Relaxed surfaces of Ti2SnC (P63/mmc)

Miller indices refer to the conventional cell with roughly a = 3.2 Å, c = 13.7 Å. A slab's termination, or an adsorbate's site, needn't be the most stable one. Unless it was free, the lattice is the bulk crystal's, which may come from another functional.

A (0001) slab (2 C, 2 Sn and 4 Ti atoms), relaxed in RPBE with the first 3 atoms held:
8
Lattice="3.1966 0 0 -1.5983 2.7684 0 0 0 26.2547" pbc="T T F"
Sn 1.598 0.923 11.945
Ti 0 1.846 14.31
C 0 0 15.425
Ti 1.598 0.923 7.37
C 0 0 8.424
Ti 0 1.846 9.569
Ti 1.598 0.923 16.534
Sn 0 1.846 19.099

A (0001) slab with H added as an adsorbate (6 C, 1 H, 6 Sn and 12 Ti atoms), relaxed in RPBE with the first 15 atoms held:
25
Lattice="0 5.5367 0 -4.7949 2.7684 0 0 0 26.2547" pbc="T T F"
Sn -3.197 1.846 5.906
Sn 0 1.846 5.906
Sn -1.598 4.614 5.906
Ti -1.598 0.923 8.471
Ti -3.197 3.691 8.471
Ti 0 3.691 8.471
C 0 0 9.58
C -1.598 2.768 9.58
C -3.197 5.537 9.58
Ti -3.197 1.846 10.695
Ti 0 1.846 10.695
Ti -1.598 4.614 10.695
Sn -1.598 0.923 13.06
Sn -3.197 3.691 13.06
Sn 0 3.691 13.06
Ti -3.196 1.845 15.409
Ti -4.794 4.614 15.454
Ti -1.598 4.614 15.454
C 0 0 16.569
C -1.596 2.769 16.569
C -3.196 5.535 16.569
Ti -1.653 0.955 17.638
Ti -3.196 3.627 17.638
Ti -4.739 6.491 17.638
H -3.2 1.847 18.647

A (0001) slab with H added as an adsorbate (6 C, 1 H, 6 Sn and 12 Ti atoms), relaxed in RPBE with the first 15 atoms held:
25
Lattice="0 5.5367 0 -4.7949 2.7684 0 0 0 26.2547" pbc="T T F"
Sn -3.197 1.846 5.906
Sn 0 1.846 5.906
Sn -1.598 4.614 5.906
Ti -1.598 0.923 8.471
Ti -3.197 3.691 8.471
Ti 0 3.691 8.471
C 0 0 9.58
C -1.598 2.768 9.58
C -3.197 5.537 9.58
Ti -3.197 1.846 10.695
Ti 0 1.846 10.695
Ti -1.598 4.614 10.695
Sn -1.598 0.923 13.06
Sn -3.197 3.691 13.06
Sn 0 3.691 13.06
Ti -3.164 1.827 15.445
Ti 0 1.883 15.445
Ti -1.631 4.595 15.445
C 0 0 16.426
C -1.598 2.768 16.635
C -3.197 5.537 16.635
Ti -1.516 0.875 17.644
Ti -3.279 3.643 17.644
Ti 0 3.786 17.644
H 0 0 18.821
